Relaxed structures: I4/mmm TiAl3(101) on R-3m Ge4As2Te7(0001)

5 cells of TiAl3(101) on 6 of Ge4As2Te7(0001), with [1-3-1] along [10-10]; the film is strained by +2.9% and −3.0% in the plane and +0.3% along its normal. The learned potential PET-MAD placed the film on the substrate, for up to three pairs of terminations. DFT then relaxed up to 6 Å on each side of the interface, with the rest of the substrate held and the rest of the film rigid, and the same atoms of each slab alone.

The interface (60 Al, 12 As, 24 Ge, 42 Te and 20 Ti atoms), relaxed in r2SCAN+rVV10:
158
Lattice="0 7.1746 0 -12.4268 0 0 0 0 50.4" pbc="T T F"
Te -12.425 0.001 7.51
Te -8.283 0.001 7.51
Te -4.141 0.001 7.51
Te -10.354 3.588 7.51
Te -6.212 3.588 7.51
Te -2.07 3.588 7.51
As -8.284 2.392 9.047
As -4.141 2.392 9.047
As 0.001 2.392 9.047
As -10.355 5.979 9.047
As -6.213 5.979 9.047
As -2.07 5.979 9.047
Te -10.351 1.198 10.882
Te -6.209 1.198 10.882
Te -2.067 1.198 10.882
Te -12.422 4.785 10.882
Te -8.28 4.785 10.882
Te -4.138 4.785 10.882
Ge -8.285 0 12.547
Ge -4.142 0 12.547
Ge 0 0 12.547
Ge -10.356 3.587 12.547
Ge -6.213 3.587 12.547
Ge -2.071 3.587 12.547
Te -8.285 2.392 14.343
Te -4.142 2.392 14.343
Te 0 2.392 14.343
Te -10.356 5.979 14.343
Te -6.213 5.979 14.343
Te -2.071 5.979 14.343
Ge -10.356 1.196 16.055
Ge -6.213 1.196 16.055
Ge -2.071 1.196 16.055
Ge -8.285 4.783 16.055
Ge -4.142 4.783 16.055
Ge 0 4.783 16.055
Te -8.285 0 17.816
Te -4.142 0 17.816
Te 0 0 17.816
Te -10.356 3.587 17.816
Te -6.213 3.587 17.816
Te -2.071 3.587 17.816
Ge -8.285 2.392 19.576
Ge -4.142 2.392 19.576
Ge 0 2.392 19.576
Ge -10.356 5.979 19.576
Ge -6.213 5.979 19.576
Ge -2.071 5.979 19.576
Te -10.356 1.196 21.289
Te -6.213 1.196 21.289
Te -2.071 1.196 21.289
Te -8.285 4.783 21.289
Te -4.142 4.783 21.289
Te 0 4.783 21.289
Ge -8.285 0 23.085
Ge -4.142 0 23.085
Ge 0 0 23.085
Ge -10.356 3.587 23.085
Ge -6.213 3.587 23.085
Ge -2.071 3.587 23.085
Te -4.152 2.413 24.638
Te -8.233 2.36 24.731
Te -6.209 5.976 24.677
Te -10.308 5.963 24.843
Te -2.063 6.04 24.786
Te -12.413 2.462 24.918
As -6.288 1.178 26.414
As -4.151 4.718 26.425
As -2.18 1.016 26.464
As -8.459 4.859 26.49
As -10.462 1.286 26.713
As -0.126 4.767 26.76
Te -6.116 3.347 28.213
Te -4.198 7.002 28.156
Te -8.217 7.132 28.235
Te -0.053 0.195 28.305
Te -10.349 3.7 28.276
Te -2.259 3.738 28.334
Al -7.964 2.266 30.104
Al -5.455 5.244 30.124
Al -10.373 6.441 30.137
Al -2.828 0.868 30.203
Al -0.286 3.522 30.185
Ti -5.114 2.504 30.782
Ti -2.619 5.317 30.78
Ti -0.136 0.948 30.938
Ti -10.084 3.873 30.945
Ti -7.637 6.793 30.885
Al -9.764 1.25 31.79
Al -2.238 2.74 31.825
Al -7.265 4.168 31.785
Al -12.239 5.525 31.799
Al -4.743 7.063 31.807
Al -6.901 1.52 32.623
Al -4.435 4.374 32.608
Al -11.869 2.873 32.708
Al -9.399 5.786 32.678
Al -1.953 7.173 32.674
Al -11.599 0.269 33.542
Al -4.137 1.752 33.534
Al -9.102 3.159 33.533
Al -6.62 6.054 33.522
Al -1.654 4.599 33.558
Ti -8.77 0.542 34.398
Ti -1.337 1.964 34.402
Ti -6.29 3.423 34.401
Ti -11.269 4.836 34.408
Ti -3.822 6.28 34.405
Al -5.984 0.798 35.28
Al -10.947 2.217 35.292
Al -3.503 3.663 35.284
Al -8.462 5.096 35.283
Al -1.013 6.527 35.296
Al -3.183 1.029 36.158
Al -8.154 2.464 36.158
Al -0.697 3.899 36.158
Al -5.668 5.333 36.158
Al -10.639 6.768 36.158
Al -0.395 1.263 37.032
Al -5.366 2.698 37.032
Al -10.336 4.133 37.032
Al -2.88 5.568 37.032
Al -7.851 7.003 37.032
Ti -5.047 0.072 37.905
Ti -10.018 1.507 37.905
Ti -2.562 2.942 37.905
Ti -7.533 4.377 37.905
Ti -0.077 5.812 37.905
Al -2.24 0.321 38.768
Al -7.21 1.756 38.768
Al -12.181 3.191 38.768
Al -4.725 4.626 38.768
Al -9.696 6.061 38.768
Al -11.884 0.561 39.633
Al -4.428 1.996 39.633
Al -9.399 3.431 39.633
Al -1.942 4.866 39.633
Al -6.913 6.301 39.633
Al -9.094 0.802 40.48
Al -1.637 2.237 40.48
Al -6.608 3.672 40.48
Al -11.579 5.107 40.48
Al -4.123 6.542 40.48
Ti -6.287 1.035 41.397
Ti -11.258 2.47 41.397
Ti -3.802 3.905 41.397
Ti -8.773 5.34 41.397
Ti -1.317 6.775 41.397
Al -3.532 1.358 42.248
Al -8.503 2.793 42.248
Al -1.047 4.228 42.248
Al -6.018 5.663 42.248
Al -10.988 7.098 42.248
Al -8.42 0.288 42.988
Al -0.964 1.723 42.988
Al -5.935 3.158 42.988
Al -10.906 4.593 42.988
Al -3.45 6.028 42.988

The strained slab of I4/mmm TiAl3(101) alone (60 Al and 20 Ti atoms), relaxed in r2SCAN+rVV10:
80
Lattice="0 7.1746 0 -12.4268 0 0 0 0 25.92" pbc="T T F"
Al -2.835 0.743 6.475
Al -7.806 2.177 6.475
Al -0.349 3.612 6.475
Al -5.32 5.047 6.475
Al -10.29 6.482 6.475
Ti -0.121 1.006 7.249
Ti -5.091 2.441 7.249
Ti -10.062 3.876 7.249
Ti -2.606 5.312 7.249
Ti -7.577 6.747 7.249
Al -9.707 1.264 8.129
Al -2.251 2.699 8.129
Al -7.222 4.134 8.129
Al -12.193 5.569 8.129
Al -4.737 7.004 8.129
Al -1.945 0.05 9.028
Al -6.916 1.485 9.028
Al -11.886 2.92 9.028
Al -4.43 4.355 9.028
Al -9.401 5.79 9.028
Al -11.582 0.294 9.903
Al -4.126 1.729 9.903
Al -9.096 3.164 9.903
Al -1.64 4.599 9.903
Al -6.611 6.034 9.903
Ti -8.774 0.536 10.793
Ti -1.318 1.971 10.793
Ti -6.289 3.406 10.793
Ti -11.26 4.841 10.793
Ti -3.803 6.276 10.793
Al -5.967 0.785 11.669
Al -10.938 2.22 11.669
Al -3.482 3.655 11.669
Al -8.453 5.09 11.669
Al -0.996 6.525 11.669
Al -3.171 1.027 12.546
Al -8.142 2.462 12.546
Al -0.686 3.896 12.546
Al -5.656 5.331 12.546
Al -10.627 6.766 12.546
Al -0.383 1.261 13.42
Al -5.354 2.696 13.42
Al -10.325 4.131 13.42
Al -2.869 5.566 13.42
Al -7.839 7.001 13.42
Ti -5.035 0.07 14.293
Ti -10.006 1.505 14.293
Ti -2.55 2.94 14.293
Ti -7.521 4.375 14.293
Ti -0.065 5.81 14.293
Al -2.228 0.319 15.156
Al -7.199 1.754 15.156
Al -12.169 3.189 15.156
Al -4.713 4.624 15.156
Al -9.684 6.059 15.156
Al -11.872 0.559 16.021
Al -4.416 1.994 16.021
Al -9.387 3.429 16.021
Al -1.931 4.864 16.021
Al -6.901 6.298 16.021
Al -9.082 0.8 16.868
Al -1.626 2.235 16.868
Al -6.596 3.67 16.868
Al -11.567 5.105 16.868
Al -4.111 6.54 16.868
Ti -6.276 1.033 17.785
Ti -11.246 2.468 17.785
Ti -3.79 3.903 17.785
Ti -8.761 5.338 17.785
Ti -1.305 6.773 17.785
Al -3.52 1.356 18.636
Al -8.491 2.791 18.636
Al -1.035 4.226 18.636
Al -6.006 5.661 18.636
Al -10.976 7.096 18.636
Al -8.409 0.286 19.376
Al -0.952 1.721 19.376
Al -5.923 3.156 19.376
Al -10.894 4.591 19.376
Al -3.438 6.026 19.376

The interface (60 Al, 12 As, 24 Ge, 42 Te and 20 Ti atoms), relaxed in r2SCAN+rVV10:
158
Lattice="0 7.1746 0 -12.4268 0 0 0 0 50.4" pbc="T T F"
Te -12.425 0.001 7.241
Te -8.283 0.001 7.241
Te -4.141 0.001 7.241
Te -10.354 3.588 7.241
Te -6.212 3.588 7.241
Te -2.07 3.588 7.241
As -8.284 2.392 8.778
As -4.141 2.392 8.778
As 0.001 2.392 8.778
As -10.355 5.979 8.778
As -6.213 5.979 8.778
As -2.07 5.979 8.778
Te -10.351 1.198 10.613
Te -6.209 1.198 10.613
Te -2.067 1.198 10.613
Te -12.422 4.785 10.613
Te -8.28 4.785 10.613
Te -4.138 4.785 10.613
Ge -8.285 0 12.278
Ge -4.142 0 12.278
Ge 0 0 12.278
Ge -10.356 3.587 12.278
Ge -6.213 3.587 12.278
Ge -2.071 3.587 12.278
Te -8.285 2.392 14.074
Te -4.142 2.392 14.074
Te 0 2.392 14.074
Te -10.356 5.979 14.074
Te -6.213 5.979 14.074
Te -2.071 5.979 14.074
Ge -10.356 1.196 15.786
Ge -6.213 1.196 15.786
Ge -2.071 1.196 15.786
Ge -8.285 4.783 15.786
Ge -4.142 4.783 15.786
Ge 0 4.783 15.786
Te -8.285 0 17.547
Te -4.142 0 17.547
Te 0 0 17.547
Te -10.356 3.587 17.547
Te -6.213 3.587 17.547
Te -2.071 3.587 17.547
Ge -8.285 2.392 19.307
Ge -4.142 2.392 19.307
Ge 0 2.392 19.307
Ge -10.356 5.979 19.307
Ge -6.213 5.979 19.307
Ge -2.071 5.979 19.307
Te -10.356 1.196 21.02
Te -6.213 1.196 21.02
Te -2.071 1.196 21.02
Te -8.285 4.783 21.02
Te -4.142 4.783 21.02
Te 0 4.783 21.02
Ge -8.285 0 22.816
Ge -4.142 0 22.816
Ge 0 0 22.816
Ge -10.356 3.587 22.816
Ge -6.213 3.587 22.816
Ge -2.071 3.587 22.816
Te -4.154 2.402 24.428
Te -12.414 2.46 24.449
Te -2.083 6.014 24.449
Te -8.263 2.45 24.531
Te -10.347 6.018 24.462
Te -6.22 6.013 24.52
As -10.198 1.076 26.138
As -12.354 4.852 26.128
As -2.041 1.226 26.19
As -6.22 0.82 26.412
As -8.13 4.453 26.501
As -4.244 4.586 26.479
Te -0.029 0.1 27.697
Te -10.329 3.65 27.718
Te -2.128 3.571 27.77
Te -8.31 7.083 27.867
Te -4.301 6.837 28.079
Te -6.037 3.092 29.136
Al -8.053 1.465 30.223
Al -5.644 5.815 30.222
Al -0.549 0.065 30.332
Al -2.848 2.971 30.31
Al -10.478 4.384 30.316
Al -5.292 1.193 31.129
Al -7.864 4.11 31.104
Al -2.817 5.556 31.097
Al -10.287 6.945 31.143
Al -0.244 2.634 31.156
Ti -4.957 3.795 31.9
Ti -2.493 0.948 32.017
Ti -9.949 2.354 32.018
Ti -0.01 5.217 32.023
Ti -7.484 6.664 31.996
Al -4.654 6.42 32.834
Al -12.118 0.689 32.894
Al -7.158 2.136 32.854
Al -2.156 3.578 32.877
Al -9.652 5.009 32.908
Al -4.361 1.918 33.719
Al -6.817 4.758 33.716
Al -1.873 6.199 33.734
Al -9.312 0.46 33.753
Al -11.801 3.32 33.76
Al -6.518 0.229 34.598
Al -1.554 1.662 34.619
Al -8.997 3.09 34.615
Al -4.043 4.531 34.606
Al -11.494 5.963 34.63
Ti -11.167 1.415 35.503
Ti -6.203 2.855 35.49
Ti -1.231 4.289 35.491
Ti -8.677 5.721 35.492
Ti -3.716 7.164 35.474
Al -8.357 1.169 36.37
Al -3.386 2.604 36.37
Al -10.843 4.038 36.37
Al -5.872 5.473 36.37
Al -0.901 6.908 36.37
Al -5.566 0.94 37.245
Al -0.596 2.375 37.245
Al -8.052 3.81 37.245
Al -3.081 5.245 37.245
Al -10.537 6.68 37.245
Al -2.779 0.705 38.118
Al -10.235 2.14 38.118
Al -5.264 3.575 38.118
Al -0.293 5.01 38.118
Al -7.749 6.445 38.118
Ti -12.396 0.457 38.976
Ti -7.425 1.891 38.976
Ti -2.454 3.326 38.976
Ti -9.911 4.761 38.976
Ti -4.94 6.196 38.976
Al -9.586 0.208 39.859
Al -4.615 1.643 39.859
Al -12.071 3.078 39.859
Al -7.1 4.513 39.859
Al -2.13 5.948 39.859
Al -1.823 1.411 40.708
Al -9.279 2.846 40.708
Al -4.308 4.28 40.708
Al -11.764 5.715 40.708
Al -6.793 7.15 40.708
Al -11.443 1.194 41.628
Al -6.472 2.629 41.628
Al -1.501 4.064 41.628
Al -8.958 5.498 41.628
Al -3.987 6.933 41.628
Ti -8.635 0.927 42.469
Ti -3.665 2.362 42.469
Ti -11.121 3.797 42.469
Ti -6.15 5.232 42.469
Ti -1.179 6.667 42.469
Al -5.924 0.655 43.262
Al -0.954 2.09 43.262
Al -8.41 3.525 43.262
Al -3.439 4.96 43.262
Al -10.895 6.394 43.262

The strained slab of I4/mmm TiAl3(101) alone (60 Al and 20 Ti atoms), relaxed in r2SCAN+rVV10:
80
Lattice="0 7.1746 0 -12.4268 0 0 0 0 25.92" pbc="T T F"
Al -0.334 0.243 6.498
Al -7.791 1.678 6.498
Al -2.825 3.11 6.498
Al -10.283 4.545 6.498
Al -5.31 5.981 6.498
Al -5.232 1.3 7.222
Al -0.264 2.738 7.222
Al -7.721 4.172 7.222
Al -2.749 5.605 7.222
Al -10.202 7.039 7.223
Ti -2.481 0.985 8.085
Ti -9.938 2.42 8.084
Ti -4.969 3.856 8.085
Ti -12.425 5.292 8.085
Ti -7.453 6.726 8.086
Al -12.098 0.75 9.021
Al -7.127 2.185 9.021
Al -2.157 3.619 9.021
Al -9.613 5.054 9.021
Al -4.642 6.489 9.021
Al -9.299 0.518 9.856
Al -4.327 1.952 9.855
Al -11.784 3.388 9.855
Al -6.814 4.822 9.856
Al -1.843 6.257 9.856
Al -6.523 0.265 10.736
Al -1.552 1.7 10.736
Al -9.008 3.135 10.736
Al -4.038 4.569 10.736
Al -11.494 6.004 10.736
Ti -3.713 0.022 11.61
Ti -11.169 1.457 11.61
Ti -6.199 2.892 11.61
Ti -1.228 4.327 11.61
Ti -8.684 5.761 11.61
Al -8.36 1.204 12.487
Al -3.389 2.639 12.487
Al -10.845 4.073 12.487
Al -5.874 5.508 12.487
Al -0.904 6.943 12.487
Al -5.569 0.975 13.362
Al -0.598 2.41 13.362
Al -8.054 3.845 13.362
Al -3.084 5.28 13.362
Al -10.54 6.715 13.362
Al -2.781 0.74 14.236
Al -10.237 2.175 14.236
Al -5.266 3.61 14.236
Al -0.296 5.045 14.236
Al -7.752 6.48 14.236
Ti -12.398 0.491 15.094
Ti -7.428 1.926 15.094
Ti -2.457 3.361 15.094
Ti -9.913 4.796 15.094
Ti -4.942 6.231 15.094
Al -9.588 0.243 15.976
Al -4.618 1.678 15.976
Al -12.074 3.113 15.976
Al -7.103 4.548 15.976
Al -2.132 5.983 15.976
Al -6.796 0.011 16.825
Al -1.825 1.446 16.825
Al -9.281 2.881 16.825
Al -4.311 4.315 16.825
Al -11.767 5.75 16.825
Al -11.445 1.228 17.745
Al -6.475 2.663 17.745
Al -1.504 4.098 17.745
Al -8.96 5.533 17.745
Al -3.989 6.968 17.745
Ti -8.638 0.962 18.587
Ti -3.667 2.397 18.587
Ti -11.123 3.832 18.587
Ti -6.152 5.267 18.587
Ti -1.182 6.702 18.587
Al -5.927 0.69 19.38
Al -0.956 2.125 19.38
Al -8.412 3.56 19.38
Al -3.442 4.995 19.38
Al -10.898 6.429 19.38
